Relaxed crystal structures

Mn5Fe4Al3 (C2/m), relaxed in r2SCAN:
{"group": "C2/m", "cell": {"a": 8.698, "b": 3.704, "c": 10.812, "beta": 111.9}, "sites": [["Mn", "2a", 0, 0, 0], ["Mn", "4i", 0.0006, 0, 0.2511], ["Mn", "4i", 0.3358, 0, 0.3339], ["Fe", "4i", 0.3281, 0, 0.5804], ["Fe", "4i", 0.3286, 0, 0.0821], ["Al", "2c", 0, 0, 0.5], ["Al", "4i", 0.3339, 0, 0.8335]]}

Fe3Ir2 (P-3m1), relaxed in r2SCAN:
{"group": "P-3m1", "cell": {"a": 2.674, "c": 10.634}, "sites": [["Fe", "1a", 0, 0, 0], ["Ir", "2d", "1/3", "2/3", 0.2001], ["Fe", "2d", "1/3", "2/3", 0.5995]]}

Fe3Os2 (R-3m), relaxed in r2SCAN:
{"group": "R-3m", "cell": {"a": 2.693, "c": 30.981}, "sites": [["Fe", "3a", 0, 0, 0], ["Fe", "6c", 0, 0, 0.1982], ["Os", "6c", 0, 0, 0.4014]]}

Fe3Ir2 (R-3m), relaxed in r2SCAN:
{"group": "R-3m", "cell": {"a": 2.699, "c": 31.259}, "sites": [["Fe", "3a", 0, 0, 0], ["Fe", "6c", 0, 0, 0.1981], ["Ir", "6c", 0, 0, 0.4015]]}

Fe7Ir8 (P-3m1), relaxed in r2SCAN:
{"group": "P-3m1", "cell": {"a": 4.231, "c": 13.006}, "sites": [["Fe", "1a", 0, 0, 0], ["Fe", "2d", "1/3", "2/3", 0.8653], ["Fe", "2d", "1/3", "2/3", 0.2616], ["Fe", "2c", 0, 0, 0.4048], ["Ir", "2d", "1/3", "2/3", 0.0649], ["Ir", "2c", 0, 0, 0.1997], ["Ir", "2d", "1/3", "2/3", 0.6675], ["Ir", "2d", "1/3", "2/3", 0.4529]]}

Fe2Ir3Al (P-3m1), relaxed in r2SCAN:
{"group": "P-3m1", "cell": {"a": 4.24, "c": 10.391}, "sites": [["Fe", "1a", 0, 0, 0], ["Fe", "2d", "1/3", "2/3", 0.3374], ["Fe", "1b", 0, 0, 0.5], ["Al", "2d", "1/3", "2/3", 0.8333], ["Ir", "2d", "1/3", "2/3", 0.0832], ["Ir", "2c", 0, 0, 0.2478], ["Ir", "2d", "1/3", "2/3", 0.5857]]}

MnFe2Ir3 (P-3m1), relaxed in r2SCAN:
{"group": "P-3m1", "cell": {"a": 4.253, "c": 10.422}, "sites": [["Fe", "1a", 0, 0, 0], ["Fe", "2d", "1/3", "2/3", 0.3336], ["Fe", "1b", 0, 0, 0.5], ["Mn", "2d", "1/3", "2/3", 0.8331], ["Ir", "2d", "1/3", "2/3", 0.0827], ["Ir", "2c", 0, 0, 0.2526], ["Ir", "2d", "1/3", "2/3", 0.5821]]}

MnFe2Ir2Pt (C2/m), relaxed in r2SCAN:
{"group": "C2/m", "cell": {"a": 7.238, "b": 4.386, "c": 10.502, "beta": 94.04}, "sites": [["Mn", "4i", 0.3296, 0, 0.1708], ["Fe", "2a", 0, 0, 0], ["Fe", "2c", 0, 0, 0.5], ["Fe", "4i", 0.3378, 0, 0.6664], ["Ir", "4i", 0.0044, 0, 0.7446], ["Ir", "4i", 0.3307, 0, 0.4209], ["Pt", "4i", 0.3346, 0, 0.9162]]}

Fe3Ir4Al (P-3m1), relaxed in r2SCAN:
{"group": "P-3m1", "cell": {"a": 4.236, "c": 20.741}, "sites": [["Al", "1a", 0, 0, 0], ["Al", "2c", 0, 0, 0.2499], ["Fe", "1b", 0, 0, 0.5], ["Fe", "2d", "1/3", "2/3", 0.416], ["Fe", "2d", "1/3", "2/3", 0.6645], ["Fe", "2d", "1/3", "2/3", 0.1643], ["Fe", "2d", "1/3", "2/3", 0.9142], ["Ir", "2d", "1/3", "2/3", 0.0403], ["Ir", "2c", 0, 0, 0.125], ["Ir", "2d", "1/3", "2/3", 0.7903], ["Ir", "2d", "1/3", "2/3", 0.2904], ["Ir", "2c", 0, 0, 0.3741], ["Ir", "2d", "1/3", "2/3", 0.5412]]}

VFe2Ir3 (C2/m), relaxed in r2SCAN:
{"group": "C2/m", "cell": {"a": 8.119, "b": 3.875, "c": 10.517, "beta": 103.91}, "sites": [["V", "4i", 0.3356, 0, 0.3334], ["Fe", "2a", 0, 0, 0], ["Fe", "2c", 0, 0, 0.5], ["Fe", "4i", 0.3277, 0, 0.8299], ["Ir", "4i", 0.0022, 0, 0.2479], ["Ir", "4i", 0.3326, 0, 0.583], ["Ir", "4i", 0.3367, 0, 0.0815]]}

Fe3Ir4Be (P-3m1), relaxed in r2SCAN:
{"group": "P-3m1", "cell": {"a": 4.175, "c": 20.334}, "sites": [["Be", "1a", 0, 0, 0], ["Be", "2d", "1/3", "2/3", 0.9214], ["Fe", "1b", 0, 0, 0.5], ["Fe", "2d", "1/3", "2/3", 0.4146], ["Fe", "2d", "1/3", "2/3", 0.6717], ["Fe", "2c", 0, 0, 0.2427], ["Fe", "2d", "1/3", "2/3", 0.1588], ["Ir", "2d", "1/3", "2/3", 0.0375], ["Ir", "2c", 0, 0, 0.1155], ["Ir", "2d", "1/3", "2/3", 0.8004], ["Ir", "2d", "1/3", "2/3", 0.2871], ["Ir", "2c", 0, 0, 0.3718], ["Ir", "2d", "1/3", "2/3", 0.5429]]}

Fe3Ir4Si (P-3m1), relaxed in r2SCAN:
{"group": "P-3m1", "cell": {"a": 4.213, "c": 20.818}, "sites": [["Si", "1a", 0, 0, 0], ["Si", "2d", "1/3", "2/3", 0.9074], ["Fe", "1b", 0, 0, 0.5], ["Fe", "2d", "1/3", "2/3", 0.4168], ["Fe", "2d", "1/3", "2/3", 0.6653], ["Fe", "2c", 0, 0, 0.2491], ["Fe", "2d", "1/3", "2/3", 0.1687], ["Ir", "2d", "1/3", "2/3", 0.0344], ["Ir", "2c", 0, 0, 0.1115], ["Ir", "2d", "1/3", "2/3", 0.791], ["Ir", "2d", "1/3", "2/3", 0.2916], ["Ir", "2c", 0, 0, 0.375], ["Ir", "2d", "1/3", "2/3", 0.5414]]}

Fe3Ir4Ga (P-3m1), relaxed in r2SCAN:
{"group": "P-3m1", "cell": {"a": 4.239, "c": 20.811}, "sites": [["Ga", "1a", 0, 0, 0], ["Ga", "2d", "1/3", "2/3", 0.9137], ["Fe", "1b", 0, 0, 0.5], ["Fe", "2d", "1/3", "2/3", 0.4173], ["Fe", "2d", "1/3", "2/3", 0.6655], ["Fe", "2c", 0, 0, 0.2513], ["Fe", "2d", "1/3", "2/3", 0.1699], ["Ir", "2d", "1/3", "2/3", 0.0411], ["Ir", "2c", 0, 0, 0.1251], ["Ir", "2d", "1/3", "2/3", 0.7904], ["Ir", "2d", "1/3", "2/3", 0.293], ["Ir", "2c", 0, 0, 0.3757], ["Ir", "2d", "1/3", "2/3", 0.5415]]}

Fe3Ir4Al (Im-3m), relaxed in r2SCAN:
{"group": "Im-3m", "cell": {"a": 5.985}, "sites": [["Al", "2a", 0, 0, 0], ["Fe", "6b", 0, 0.5, 0.5], ["Ir", "8c", 0.25, 0.25, 0.25]]}

Fe3Ir4Al (P4/mmm), relaxed in r2SCAN:
{"group": "P4/mmm", "cell": {"a": 4.218, "c": 6.046}, "sites": [["Al", "1a", 0, 0, 0], ["Fe", "1c", 0.5, 0.5, 0], ["Fe", "1b", 0, 0, 0.5], ["Fe", "1d", 0.5, 0.5, 0.5], ["Ir", "4i", 0, 0.5, 0.2476]]}
